Relaxed crystal structures

KBaNbS4 (Pnma), relaxed in HSEsol:
{"group": "Pnma", "cell": {"a": 9.152, "b": 6.911, "c": 12.469}, "sites": [["K", "4c", 0.1354, 0.25, 0.077], ["Ba", "4c", 0.4781, 0.25, 0.8242], ["Nb", "4c", 0.2303, 0.25, 0.4231], ["S", "4c", 0.3061, 0.25, 0.5954], ["S", "4c", 0.4841, 0.25, 0.0843], ["S", "8d", 0.1789, 0.0111, 0.8404]]}

K8Ba8BiNb7S32 (Pm), relaxed in HSEsol:
{"group": "Pm", "cell": {"a": 9.193, "b": 13.81, "c": 12.504, "beta": 89.76}, "sites": [["Bi", "1a", 0.234, 0, 0.4247], ["Nb", "1b", 0.2348, 0.5, 0.4207], ["Nb", "1a", 0.7301, 0, 0.0778], ["Nb", "1b", 0.7299, 0.5, 0.0751], ["Nb", "2c", 0.7697, 0.2505, 0.5773], ["Nb", "2c", 0.2695, 0.2496, 0.9243], ["K", "1a", 0.1294, 0, 0.0695], ["K", "1b", 0.1364, 0.5, 0.0756], ["K", "1a", 0.6309, 0, 0.4334], ["K", "1b", 0.6384, 0.5, 0.4242], ["K", "2c", 0.8633, 0.2504, 0.9207], ["K", "2c", 0.3611, 0.2519, 0.5938], ["Ba", "1a", 0.4784, 0, 0.8276], ["Ba", "1b", 0.4804, 0.5, 0.8235], ["Ba", "1a", 0.9738, 0, 0.6758], ["Ba", "1b", 0.9813, 0.5, 0.6748], ["Ba", "2c", 0.5236, 0.2473, 0.1745], ["Ba", "2c", 0.0203, 0.2545, 0.3248], ["S", "1a", 0.2998, 0, 0.6112], ["S", "1b", 0.3093, 0.5, 0.593], ["S", "1a", 0.8037, 0, 0.9051], ["S", "1b", 0.8077, 0.5, 0.9035], ["S", "2c", 0.6955, 0.2528, 0.4056], ["S", "2c", 0.1949, 0.2511, 0.0964], ["S", "1a", 0.4841, 0, 0.0891], ["S", "1b", 0.4847, 0.5, 0.0808], ["S", "1a", 0.9734, 0, 0.4101], ["S", "1b", 0.989, 0.5, 0.4138], ["S", "2c", 0.5149, 0.2456, 0.9152], ["S", "2c", 0.0149, 0.2496, 0.5847], ["S", "2c", 0.1759, 0.1194, 0.8439], ["S", "2c", 0.1826, 0.3801, 0.8392], ["S", "2c", 0.6771, 0.1204, 0.6602], ["S", "2c", 0.6818, 0.3813, 0.6611], ["S", "2c", 0.8228, 0.1305, 0.1582], ["S", "2c", 0.8192, 0.3692, 0.1576], ["S", "2c", 0.3259, 0.1524, 0.3598], ["S", "2c", 0.3251, 0.3707, 0.3361]]}

K8Ba8Nb8TeS31 (Pm), relaxed in HSEsol:
{"group": "Pm", "cell": {"a": 9.221, "b": 13.794, "c": 12.482, "beta": 89.93}, "sites": [["Nb", "1a", 0.248, 0, 0.4231], ["Nb", "1b", 0.2428, 0.5, 0.424], ["Nb", "1a", 0.74, 0, 0.0743], ["Nb", "1b", 0.7407, 0.5, 0.0749], ["Nb", "2c", 0.7793, 0.251, 0.5761], ["Nb", "2c", 0.279, 0.2506, 0.925], ["K", "1a", 0.1455, 0, 0.0813], ["K", "1b", 0.1467, 0.5, 0.0779], ["K", "1a", 0.6198, 0, 0.4421], ["K", "1b", 0.648, 0.5, 0.4207], ["K", "2c", 0.8722, 0.2499, 0.9196], ["K", "2c", 0.3722, 0.2528, 0.581], ["Ba", "1a", 0.4859, 0, 0.8247], ["Ba", "1b", 0.4865, 0.5, 0.8245], ["Ba", "1a", 0.9861, 0, 0.6819], ["Ba", "1b", 0.9864, 0.5, 0.6748], ["Ba", "2c", 0.5351, 0.2493, 0.1753], ["Ba", "2c", 0.0331, 0.2543, 0.3233], ["S", "1a", 0.3115, 0, 0.5977], ["S", "1b", 0.3134, 0.5, 0.5974], ["S", "1a", 0.8115, 0, 0.9013], ["S", "1b", 0.8132, 0.5, 0.902], ["S", "2c", 0.7061, 0.2509, 0.4036], ["S", "2c", 0.2081, 0.2509, 0.0983], ["S", "1a", 0.4953, 0, 0.0845], ["S", "1b", 0.4964, 0.5, 0.0849], ["Te", "1a", 0.9701, 0, 0.3987], ["S", "1b", 0.9983, 0.5, 0.4124], ["S", "2c", 0.5233, 0.2509, 0.9142], ["S", "2c", 0.0237, 0.2545, 0.5857], ["S", "2c", 0.1876, 0.1195, 0.8438], ["S", "2c", 0.1872, 0.3809, 0.8426], ["S", "2c", 0.6892, 0.1209, 0.6612], ["S", "2c", 0.6866, 0.3814, 0.6574], ["S", "2c", 0.8331, 0.131, 0.1544], ["S", "2c", 0.8322, 0.3693, 0.1568], ["S", "2c", 0.3382, 0.1316, 0.3441], ["S", "2c", 0.3347, 0.3693, 0.3425]]}

K8Ba8Nb8TeS31 (P1), relaxed in HSEsol:
{"group": "P1", "cell": {"a": 9.149, "b": 14.223, "c": 12.43, "alpha": 86.78, "beta": 90.32, "gamma": 89.84}, "sites": [["Te", "1a", 0.353, 0.1349, 0.3615], ["Nb", "1a", 0.2197, 0.9835, 0.4278], ["Nb", "1a", 0.2267, 0.4967, 0.4152], ["Nb", "1a", 0.7273, 0.0052, 0.0781], ["Nb", "1a", 0.7312, 0.5075, 0.0736], ["Nb", "1a", 0.7718, 0.2527, 0.5779], ["Nb", "1a", 0.7727, 0.7494, 0.5782], ["Nb", "1a", 0.2761, 0.2457, 0.9187], ["Nb", "1a", 0.2712, 0.7444, 0.9201], ["K", "1a", 0.1383, -0.0044, 0.0803], ["K", "1a", 0.1418, 0.4892, 0.0686], ["K", "1a", 0.6424, -0.008, 0.436], ["K", "1a", 0.6354, 0.508, 0.4247], ["K", "1a", 0.8664, 0.2544, 0.9227], ["K", "1a", 0.8619, 0.7604, 0.929], ["K", "1a", 0.3591, 0.25, 0.6056], ["K", "1a", 0.3606, 0.7284, 0.5763], ["Ba", "1a", 0.4828, -0.0193, 0.8184], ["Ba", "1a", 0.4858, 0.4854, 0.8166], ["Ba", "1a", 0.9814, 0.0131, 0.6826], ["Ba", "1a", 0.9856, 0.5121, 0.6763], ["Ba", "1a", 0.5274, 0.2728, 0.1715], ["Ba", "1a", 0.5138, 0.7664, 0.1784], ["Ba", "1a", 0.0128, 0.2404, 0.3202], ["Ba", "1a", 0.0122, 0.732, 0.3175], ["S", "1a", 0.2974, -0.0492, 0.5976], ["S", "1a", 0.3102, 0.4744, 0.5868], ["S", "1a", 0.8054, 0.0228, 0.9063], ["S", "1a", 0.8114, 0.5306, 0.9035], ["S", "1a", 0.696, 0.2823, 0.4066], ["S", "1a", 0.6892, 0.7701, 0.4073], ["S", "1a", 0.1974, 0.2276, 0.0898], ["S", "1a", 0.1922, 0.7168, 0.0901], ["S", "1a", 0.4835, -0.0139, 0.0777], ["S", "1a", 0.4876, 0.4864, 0.0725], ["S", "1a", 0.9793, 0.0133, 0.4242], ["S", "1a", 0.9821, 0.5131, 0.4167], ["S", "1a", 0.5198, 0.2661, 0.9157], ["S", "1a", 0.515, 0.7657, 0.9213], ["S", "1a", 0.0154, 0.2316, 0.5793], ["S", "1a", 0.0158, 0.7291, 0.5758], ["S", "1a", 0.2126, 0.1214, 0.8236], ["S", "1a", 0.1724, 0.3765, 0.842], ["S", "1a", 0.2123, 0.6233, 0.8185], ["S", "1a", 0.1646, 0.8784, 0.8552], ["S", "1a", 0.6646, 0.1201, 0.6464], ["S", "1a", 0.7119, 0.374, 0.6784], ["S", "1a", 0.6702, 0.6172, 0.6499], ["S", "1a", 0.7121, 0.873, 0.675], ["S", "1a", 0.7961, 0.1308, 0.1687], ["S", "1a", 0.8377, 0.3757, 0.1456], ["S", "1a", 0.7883, 0.6308, 0.1712], ["S", "1a", 0.8302, 0.874, 0.154], ["S", "1a", 0.2894, 0.3785, 0.3124], ["S", "1a", 0.3284, 0.6299, 0.346], ["S", "1a", 0.2801, 0.8699, 0.3181]]}

K7Ba8CuNb8S32 (P1), relaxed in HSEsol:
{"group": "P1", "cell": {"a": 9.13, "b": 14.058, "c": 12.409, "alpha": 86.89, "beta": 90.77, "gamma": 90.65}, "sites": [["Cu", "1a", 0.563, 0.1605, 0.4579], ["Nb", "1a", 0.2419, -0.0017, 0.4267], ["Nb", "1a", 0.2287, 0.4998, 0.421], ["Nb", "1a", 0.7337, 0.0104, 0.0719], ["Nb", "1a", 0.7291, 0.5043, 0.0799], ["Nb", "1a", 0.7659, 0.2515, 0.5772], ["Nb", "1a", 0.7691, 0.7495, 0.581], ["Nb", "1a", 0.2702, 0.2425, 0.9228], ["Nb", "1a", 0.2673, 0.7466, 0.926], ["K", "1a", 0.1395, -0.0082, 0.0805], ["K", "1a", 0.1423, 0.4933, 0.0733], ["K", "1a", 0.6361, 0.5213, 0.41], ["K", "1a", 0.8646, 0.2592, 0.9244], ["K", "1a", 0.8551, 0.7594, 0.9244], ["K", "1a", 0.3397, 0.2583, 0.6221], ["K", "1a", 0.3663, 0.7414, 0.5745], ["Ba", "1a", 0.4741, -0.0139, 0.8211], ["Ba", "1a", 0.4843, 0.487, 0.8217], ["Ba", "1a", 0.9709, 0.0018, 0.671], ["Ba", "1a", 0.9832, 0.5146, 0.6796], ["Ba", "1a", 0.5263, 0.257, 0.1756], ["Ba", "1a", 0.5176, 0.7765, 0.1834], ["Ba", "1a", 0.0283, 0.2411, 0.3236], ["Ba", "1a", 0.0128, 0.7403, 0.3221], ["S", "1a", 0.2936, -0.0367, 0.6012], ["S", "1a", 0.307, 0.4836, 0.5949], ["S", "1a", 0.7996, 0.0288, 0.8969], ["S", "1a", 0.8088, 0.5275, 0.9089], ["S", "1a", 0.6975, 0.2886, 0.4021], ["S", "1a", 0.6918, 0.7694, 0.409], ["S", "1a", 0.1988, 0.2251, 0.0964], ["S", "1a", 0.191, 0.725, 0.0973], ["S", "1a", 0.4878, -0.0009, 0.0807], ["S", "1a", 0.4862, 0.4755, 0.0777], ["S", "1a", 1.0008, 0.0211, 0.4119], ["S", "1a", 0.9829, 0.5108, 0.4189], ["S", "1a", 0.515, 0.2579, 0.9132], ["S", "1a", 0.5115, 0.7705, 0.9264], ["S", "1a", 0.0077, 0.2258, 0.5845], ["S", "1a", 0.0152, 0.739, 0.5836], ["S", "1a", 0.1937, 0.1187, 0.8289], ["S", "1a", 0.17, 0.3749, 0.8451], ["S", "1a", 0.2066, 0.6195, 0.8313], ["S", "1a", 0.1585, 0.8776, 0.8533], ["S", "1a", 0.6377, 0.1159, 0.6248], ["S", "1a", 0.7072, 0.3681, 0.6839], ["S", "1a", 0.6708, 0.6112, 0.6473], ["S", "1a", 0.6954, 0.8666, 0.6832], ["S", "1a", 0.8162, 0.1361, 0.1596], ["S", "1a", 0.8411, 0.3752, 0.1536], ["S", "1a", 0.7832, 0.6314, 0.1763], ["S", "1a", 0.8345, 0.876, 0.1444], ["S", "1a", 0.3571, 0.1381, 0.3676], ["S", "1a", 0.3035, 0.3779, 0.3267], ["S", "1a", 0.3267, 0.6349, 0.3483], ["S", "1a", 0.2918, 0.8768, 0.3238]]}

K8Ba8IrNb7S32 (Pm), relaxed in r2SCAN:
{"group": "Pm", "cell": {"a": 9.268, "b": 13.965, "c": 12.611, "beta": 89.84}, "sites": [["Ir", "1a", 0.2322, 0, 0.4262], ["Nb", "1b", 0.2322, 0.5, 0.4223], ["Nb", "1a", 0.7311, 0, 0.0741], ["Nb", "1b", 0.7295, 0.5, 0.0771], ["Nb", "2c", 0.7683, 0.2499, 0.5759], ["Nb", "2c", 0.2698, 0.2488, 0.9235], ["K", "1a", 0.1349, 0, 0.0787], ["K", "1b", 0.1349, 0.5, 0.0802], ["K", "1a", 0.6287, 0, 0.4263], ["K", "1b", 0.6379, 0.5, 0.4181], ["K", "2c", 0.8648, 0.2508, 0.9212], ["K", "2c", 0.3614, 0.2503, 0.5835], ["Ba", "1a", 0.4787, 0, 0.8232], ["Ba", "1b", 0.4783, 0.5, 0.8242], ["Ba", "1a", 0.9772, 0, 0.6704], ["Ba", "1b", 0.9781, 0.5, 0.6763], ["Ba", "2c", 0.5219, 0.2462, 0.1766], ["Ba", "2c", 0.0234, 0.2464, 0.3246], ["S", "1a", 0.3003, 0, 0.5929], ["S", "1b", 0.3055, 0.5, 0.5945], ["S", "1a", 0.8057, 0, 0.9019], ["S", "1b", 0.8057, 0.5, 0.9051], ["S", "2c", 0.6956, 0.2496, 0.4037], ["S", "2c", 0.195, 0.2469, 0.0957], ["S", "1a", 0.4853, 0, 0.0847], ["S", "1b", 0.4841, 0.5, 0.0843], ["S", "1a", 0.9957, 0, 0.4036], ["S", "1b", 0.9872, 0.5, 0.4153], ["S", "2c", 0.5153, 0.2485, 0.9149], ["S", "2c", 0.0136, 0.2483, 0.5855], ["S", "2c", 0.1789, 0.1196, 0.8396], ["S", "2c", 0.1788, 0.3797, 0.8427], ["S", "2c", 0.6756, 0.1198, 0.6572], ["S", "2c", 0.6778, 0.3804, 0.6577], ["S", "2c", 0.8229, 0.13, 0.1556], ["S", "2c", 0.8201, 0.3698, 0.1594], ["S", "2c", 0.3213, 0.1305, 0.3554], ["S", "2c", 0.3229, 0.3687, 0.3408]]}

K7Ba8InNb8S32 (P1), relaxed in HSEsol:
{"group": "P1", "cell": {"a": 9.123, "b": 14.073, "c": 12.438, "alpha": 86.68, "beta": 90, "gamma": 90.03}, "sites": [["In", "1a", 0.6349, 0.9861, 0.4573], ["K", "1a", 0.6371, 0.5046, 0.4194], ["K", "1a", 0.1364, 0.9989, 0.0839], ["K", "1a", 0.1388, 0.487, 0.0721], ["K", "1a", 0.865, 0.2524, 0.9192], ["K", "1a", 0.8642, 0.7582, 0.9385], ["K", "1a", 0.3678, 0.2418, 0.5644], ["K", "1a", 0.3591, 0.7419, 0.5775], ["Ba", "1a", 0.475, 0.9928, 0.8242], ["Ba", "1a", 0.4866, 0.4814, 0.818], ["Ba", "1a", 0.9809, 0.0124, 0.6806], ["Ba", "1a", 0.9866, 0.5149, 0.6798], ["Ba", "1a", 0.5247, 0.2534, 0.1776], ["Ba", "1a", 0.5099, 0.7721, 0.1827], ["Ba", "1a", 0.0168, 0.2398, 0.321], ["Ba", "1a", 0.0128, 0.7312, 0.3187], ["Nb", "1a", 0.2204, 0.997, 0.4216], ["Nb", "1a", 0.2305, 0.4951, 0.4207], ["Nb", "1a", 0.7312, 0.0045, 0.0773], ["Nb", "1a", 0.7241, 0.5028, 0.0783], ["Nb", "1a", 0.7758, 0.2542, 0.5785], ["Nb", "1a", 0.7695, 0.7522, 0.5777], ["Nb", "1a", 0.2709, 0.2463, 0.9221], ["Nb", "1a", 0.2744, 0.7471, 0.9213], ["S", "1a", 0.3029, 0.976, 0.5934], ["S", "1a", 0.3097, 0.4721, 0.5919], ["S", "1a", 0.8021, 0.0148, 0.9033], ["S", "1a", 0.808, 0.5301, 0.9084], ["S", "1a", 0.6938, 0.275, 0.4077], ["S", "1a", 0.6915, 0.7801, 0.4071], ["S", "1a", 0.1972, 0.2321, 0.0949], ["S", "1a", 0.1909, 0.7182, 0.0911], ["S", "1a", 0.4847, 0.9979, 0.0855], ["S", "1a", 0.4822, 0.4743, 0.0742], ["S", "1a", 0.9756, 0.0175, 0.4233], ["S", "1a", 0.9846, 0.5109, 0.4201], ["S", "1a", 0.517, 0.2554, 0.9142], ["S", "1a", 0.5173, 0.7746, 0.9251], ["S", "1a", 0.0199, 0.2345, 0.5807], ["S", "1a", 0.0143, 0.7358, 0.5799], ["S", "1a", 0.1907, 0.1211, 0.8346], ["S", "1a", 0.2202, 0.6254, 0.8183], ["S", "1a", 0.6945, 0.8822, 0.6619], ["S", "1a", 0.7132, 0.3781, 0.6751], ["S", "1a", 0.8168, 0.1317, 0.158], ["S", "1a", 0.775, 0.6266, 0.1798], ["S", "1a", 0.3007, 0.3729, 0.3242], ["S", "1a", 0.2766, 0.8726, 0.3229], ["S", "1a", 0.1644, 0.8796, 0.8529], ["S", "1a", 0.1705, 0.38, 0.8473], ["S", "1a", 0.6685, 0.1219, 0.6517], ["S", "1a", 0.6645, 0.6195, 0.6487], ["S", "1a", 0.8342, 0.3716, 0.1495], ["S", "1a", 0.8298, 0.8714, 0.1546], ["S", "1a", 0.3202, 0.1295, 0.3454], ["S", "1a", 0.3317, 0.6304, 0.3509]]}

K8Ba7Nb8TeS32 (P1), relaxed in r2SCAN:
{"group": "P1", "cell": {"a": 9.175, "b": 14.323, "c": 12.618, "alpha": 87.51, "beta": 90.43, "gamma": 90.98}, "sites": [["Te", "1a", -0.0109, 0.9412, 0.6535], ["K", "1a", 0.636, 0.0254, 0.439], ["K", "1a", 0.6441, 0.493, 0.3967], ["K", "1a", 0.1292, 1.007, 0.0778], ["K", "1a", 0.1311, 0.4874, 0.0549], ["K", "1a", 0.8687, 0.2408, 0.8733], ["K", "1a", 0.8544, 0.7565, 0.9338], ["K", "1a", 0.3542, 0.2547, 0.597], ["K", "1a", 0.3812, 0.7291, 0.5689], ["Ba", "1a", 0.4807, 1.0074, 0.8362], ["Ba", "1a", 0.4866, 0.4914, 0.8129], ["Ba", "1a", 0.982, 0.5045, 0.6687], ["Ba", "1a", 0.5273, 0.2458, 0.1744], ["Ba", "1a", 0.5028, 0.7743, 0.1823], ["Ba", "1a", 0.0258, 0.2626, 0.3254], ["Ba", "1a", 0.0087, 0.7199, 0.3075], ["Nb", "1a", 0.2232, 0.9945, 0.4329], ["Nb", "1a", 0.2428, 0.496, 0.4141], ["Nb", "1a", 0.7328, 0.0039, 0.096], ["Nb", "1a", 0.7179, 0.4967, 0.0755], ["Nb", "1a", 0.7642, 0.2633, 0.5757], ["Nb", "1a", 0.8154, 0.7659, 0.5849], ["Nb", "1a", 0.2734, 0.248, 0.9208], ["Nb", "1a", 0.268, 0.7508, 0.9171], ["S", "1a", 0.3324, 0.9588, 0.5902], ["S", "1a", 0.3107, 0.4896, 0.5876], ["S", "1a", 0.806, 0.0255, 0.9268], ["S", "1a", 0.8104, 0.5246, 0.9096], ["S", "1a", 0.6953, 0.2602, 0.4025], ["S", "1a", 0.7046, 0.7862, 0.4252], ["S", "1a", 0.1967, 0.2361, 0.093], ["S", "1a", 0.1864, 0.7149, 0.0844], ["S", "1a", 0.4835, 1.0031, 0.0998], ["S", "1a", 0.4763, 0.4661, 0.066], ["S", "1a", 0.9755, 0.0183, 0.4685], ["S", "1a", 0.9959, 0.4918, 0.3949], ["S", "1a", 0.5209, 0.2492, 0.9132], ["S", "1a", 0.5117, 0.7835, 0.9241], ["S", "1a", 0.0103, 0.2732, 0.5862], ["S", "1a", 0.039, 0.7038, 0.554], ["S", "1a", 0.1901, 0.125, 0.8324], ["S", "1a", 0.2157, 0.6305, 0.8119], ["S", "1a", 0.7397, 0.8952, 0.6894], ["S", "1a", 0.6784, 0.3962, 0.6446], ["S", "1a", 0.8226, 0.1178, 0.1983], ["S", "1a", 0.7566, 0.6215, 0.1793], ["S", "1a", 0.3351, 0.3713, 0.3356], ["S", "1a", 0.257, 0.8815, 0.3164], ["S", "1a", 0.1529, 0.8822, 0.8576], ["S", "1a", 0.1795, 0.3792, 0.8389], ["S", "1a", 0.6633, 0.1389, 0.665], ["S", "1a", 0.6938, 0.6492, 0.6734], ["S", "1a", 0.8285, 0.3688, 0.1473], ["S", "1a", 0.8237, 0.8647, 0.1567], ["S", "1a", 0.3194, 0.1288, 0.3635], ["S", "1a", 0.3384, 0.63, 0.3396]]}

K8Ba7Nb8PoS32 (P1), relaxed in r2SCAN:
{"group": "P1", "cell": {"a": 9.199, "b": 14.455, "c": 12.629, "alpha": 86.21, "beta": 90.21, "gamma": 90.71}, "sites": [["Po", "1a", 0.9572, 0.1182, 0.7453], ["K", "1a", 0.6478, -0.0099, 0.4347], ["K", "1a", 0.6287, 0.5136, 0.4335], ["K", "1a", 0.1443, 0.9722, 0.0776], ["K", "1a", 0.1322, 0.5073, 0.086], ["K", "1a", 0.8573, 0.2821, 0.9461], ["K", "1a", 0.868, 0.7588, 0.8965], ["K", "1a", 0.3634, 0.2332, 0.5656], ["K", "1a", 0.3676, 0.7522, 0.5667], ["Ba", "1a", 0.4945, 0.9669, 0.8084], ["Ba", "1a", 0.4751, 0.4927, 0.8241], ["Ba", "1a", 0.9831, 0.5138, 0.6816], ["Ba", "1a", 0.5037, 0.2723, 0.1823], ["Ba", "1a", 0.5199, 0.7626, 0.1799], ["Ba", "1a", 0.0132, 0.2222, 0.3119], ["Ba", "1a", 0.0202, 0.7375, 0.3227], ["Nb", "1a", 0.2348, 0.9965, 0.418], ["Nb", "1a", 0.2183, 0.493, 0.421], ["Nb", "1a", 0.728, 0.0052, 0.0751], ["Nb", "1a", 0.7263, 0.5087, 0.082], ["Nb", "1a", 0.7686, 0.2604, 0.5784], ["Nb", "1a", 0.7764, 0.7468, 0.5787], ["Nb", "1a", 0.2708, 0.2453, 0.9174], ["Nb", "1a", 0.2745, 0.7433, 0.9228], ["S", "1a", 0.3315, 0.9772, 0.5828], ["S", "1a", 0.3045, 0.4658, 0.5896], ["S", "1a", 0.8266, 0.0029, 0.9066], ["S", "1a", 0.8052, 0.5152, 0.911], ["S", "1a", 0.6826, 0.2801, 0.412], ["S", "1a", 0.6927, 0.7624, 0.4081], ["S", "1a", 0.1826, 0.2091, 0.0824], ["S", "1a", 0.1929, 0.734, 0.0938], ["S", "1a", 0.4864, 0.9794, 0.0641], ["S", "1a", 0.48, 0.4942, 0.0849], ["S", "1a", 0.9912, 0.014, 0.4112], ["S", "1a", 0.9754, 0.5145, 0.4242], ["S", "1a", 0.5111, 0.2764, 0.9273], ["S", "1a", 0.5216, 0.7527, 0.92], ["S", "1a", 0.0186, 0.2419, 0.5758], ["S", "1a", 0.0209, 0.7257, 0.58], ["S", "1a", 0.2417, 0.1239, 0.8061], ["S", "1a", 0.194, 0.6177, 0.8382], ["S", "1a", 0.7154, 0.8702, 0.6668], ["S", "1a", 0.6994, 0.3759, 0.6768], ["S", "1a", 0.7754, 0.1373, 0.1576], ["S", "1a", 0.8043, 0.6367, 0.1609], ["S", "1a", 0.2699, 0.3727, 0.3198], ["S", "1a", 0.2991, 0.8736, 0.3234], ["S", "1a", 0.1835, 0.8726, 0.8417], ["S", "1a", 0.1615, 0.3753, 0.8514], ["S", "1a", 0.6814, 0.1201, 0.6484], ["S", "1a", 0.6686, 0.6177, 0.6572], ["S", "1a", 0.8248, 0.3813, 0.1672], ["S", "1a", 0.8266, 0.8841, 0.1689], ["S", "1a", 0.3352, 0.1297, 0.3424], ["S", "1a", 0.327, 0.6239, 0.3489]]}

K8Ba8Nb8PoS31 (Pm), relaxed in HSEsol:
{"group": "Pm", "cell": {"a": 9.233, "b": 13.804, "c": 12.497, "beta": 89.93}, "sites": [["Nb", "1a", 0.252, 0, 0.4231], ["Nb", "1b", 0.2489, 0.5, 0.424], ["Nb", "1a", 0.7447, 0, 0.0738], ["Nb", "1b", 0.7444, 0.5, 0.0743], ["Nb", "2c", 0.7844, 0.2511, 0.5758], ["Nb", "2c", 0.2838, 0.251, 0.9251], ["K", "1a", 0.1509, 0, 0.0821], ["K", "1b", 0.1506, 0.5, 0.0757], ["K", "1a", 0.6176, 0, 0.4481], ["K", "1b", 0.654, 0.5, 0.4194], ["K", "2c", 0.8765, 0.2499, 0.9192], ["K", "2c", 0.3765, 0.2531, 0.5811], ["Ba", "1a", 0.4901, 0, 0.8248], ["Ba", "1b", 0.4915, 0.5, 0.8237], ["Ba", "1a", 0.9913, 0, 0.6837], ["Ba", "1b", 0.9909, 0.5, 0.6741], ["Ba", "2c", 0.5397, 0.2485, 0.1754], ["Ba", "2c", 0.0385, 0.2565, 0.3226], ["S", "1a", 0.3146, 0, 0.598], ["S", "1b", 0.3177, 0.5, 0.5975], ["S", "1a", 0.8152, 0, 0.9009], ["S", "1b", 0.8177, 0.5, 0.9018], ["S", "2c", 0.7115, 0.2501, 0.4035], ["S", "2c", 0.2133, 0.2522, 0.0983], ["S", "1a", 0.5003, 0, 0.0844], ["S", "1b", 0.5005, 0.5, 0.0838], ["Po", "1a", 0.9674, 0, 0.3958], ["S", "1b", 1.0045, 0.5, 0.4112], ["S", "2c", 0.5277, 0.2508, 0.9142], ["S", "2c", 0.0284, 0.2566, 0.5853], ["S", "2c", 0.1921, 0.1195, 0.8449], ["S", "2c", 0.1925, 0.3808, 0.8419], ["S", "2c", 0.6954, 0.1215, 0.6624], ["S", "2c", 0.6909, 0.3816, 0.6562], ["S", "2c", 0.8382, 0.1311, 0.1532], ["S", "2c", 0.8354, 0.3694, 0.1565], ["S", "2c", 0.3418, 0.1317, 0.3442], ["S", "2c", 0.3413, 0.3694, 0.3431]]}

K8Ba8Nb7ReS32 (Pm), relaxed in r2SCAN:
{"group": "Pm", "cell": {"a": 9.244, "b": 14.017, "c": 12.628, "beta": 89.93}, "sites": [["Re", "1a", 0.23, 0, 0.4241], ["Nb", "1b", 0.2301, 0.5, 0.4223], ["Nb", "1a", 0.7301, 0, 0.0752], ["Nb", "1b", 0.7292, 0.5, 0.0771], ["Nb", "2c", 0.7693, 0.2499, 0.5762], ["Nb", "2c", 0.27, 0.2493, 0.9228], ["K", "1a", 0.1345, 0, 0.0765], ["K", "1b", 0.1343, 0.5, 0.0782], ["K", "1a", 0.6337, 0, 0.423], ["K", "1b", 0.6354, 0.5, 0.421], ["K", "2c", 0.8653, 0.2505, 0.9225], ["K", "2c", 0.3639, 0.2498, 0.5775], ["Ba", "1a", 0.4787, 0, 0.8225], ["Ba", "1b", 0.4783, 0.5, 0.8235], ["Ba", "1a", 0.9786, 0, 0.6728], ["Ba", "1b", 0.9785, 0.5, 0.6765], ["Ba", "2c", 0.5209, 0.248, 0.1766], ["Ba", "2c", 0.0221, 0.2477, 0.3237], ["S", "1a", 0.3036, 0, 0.591], ["S", "1b", 0.3061, 0.5, 0.5938], ["S", "1a", 0.8065, 0, 0.9037], ["S", "1b", 0.806, 0.5, 0.9056], ["S", "2c", 0.6937, 0.2497, 0.4046], ["S", "2c", 0.1935, 0.2477, 0.0944], ["S", "1a", 0.484, 0, 0.0836], ["S", "1b", 0.4833, 0.5, 0.0839], ["S", "1a", 0.9901, 0, 0.4113], ["S", "1b", 0.9844, 0.5, 0.4159], ["S", "2c", 0.516, 0.2494, 0.9156], ["S", "2c", 0.0152, 0.2491, 0.5841], ["S", "2c", 0.1796, 0.1201, 0.8392], ["S", "2c", 0.1788, 0.3797, 0.8419], ["S", "2c", 0.6775, 0.1199, 0.6575], ["S", "2c", 0.6786, 0.3798, 0.6582], ["S", "2c", 0.8211, 0.1297, 0.1573], ["S", "2c", 0.8198, 0.3701, 0.1593], ["S", "2c", 0.3195, 0.1277, 0.3465], ["S", "2c", 0.3205, 0.3695, 0.3404]]}

K8Ba8Nb7ReS32 (Pm), no spin, relaxed in HSEsol:
{"group": "Pm", "cell": {"a": 9.164, "b": 13.779, "c": 12.4, "beta": 89.67}, "sites": [["Re", "1a", 0.2292, 0, 0.4291], ["Nb", "1b", 0.2325, 0.5, 0.4219], ["Nb", "1a", 0.7332, 0, 0.0746], ["Nb", "1b", 0.7282, 0.5, 0.0775], ["Nb", "2c", 0.7691, 0.2492, 0.5773], ["Nb", "2c", 0.2693, 0.2486, 0.9238], ["K", "1a", 0.1352, 0, 0.0799], ["K", "1b", 0.1343, 0.5, 0.0815], ["K", "1a", 0.6323, 0, 0.4282], ["K", "1b", 0.6384, 0.5, 0.4164], ["K", "2c", 0.8638, 0.2491, 0.9194], ["K", "2c", 0.362, 0.254, 0.5832], ["Ba", "1a", 0.4785, 0, 0.8255], ["Ba", "1b", 0.4772, 0.5, 0.8252], ["Ba", "1a", 0.9849, 0, 0.6655], ["Ba", "1b", 0.9776, 0.5, 0.6759], ["Ba", "2c", 0.5227, 0.2444, 0.1764], ["Ba", "2c", 0.0228, 0.2495, 0.3251], ["S", "1a", 0.3133, 0, 0.5946], ["S", "1b", 0.3054, 0.5, 0.5958], ["S", "1a", 0.8077, 0, 0.901], ["S", "1b", 0.8047, 0.5, 0.904], ["S", "2c", 0.6945, 0.246, 0.404], ["S", "2c", 0.1958, 0.245, 0.0981], ["S", "1a", 0.4865, 0, 0.0867], ["S", "1b", 0.4825, 0.5, 0.0849], ["S", "1a", 0.9924, 0, 0.3998], ["S", "1b", 0.9864, 0.5, 0.4138], ["S", "2c", 0.5152, 0.2482, 0.9142], ["S", "2c", 0.0153, 0.2492, 0.5852], ["S", "2c", 0.179, 0.1193, 0.8383], ["S", "2c", 0.1776, 0.3805, 0.8433], ["S", "2c", 0.6809, 0.119, 0.6622], ["S", "2c", 0.6774, 0.3809, 0.6583], ["S", "2c", 0.8249, 0.1305, 0.1569], ["S", "2c", 0.8184, 0.3692, 0.1608], ["S", "2c", 0.3153, 0.1326, 0.357], ["S", "2c", 0.3237, 0.3691, 0.339]]}
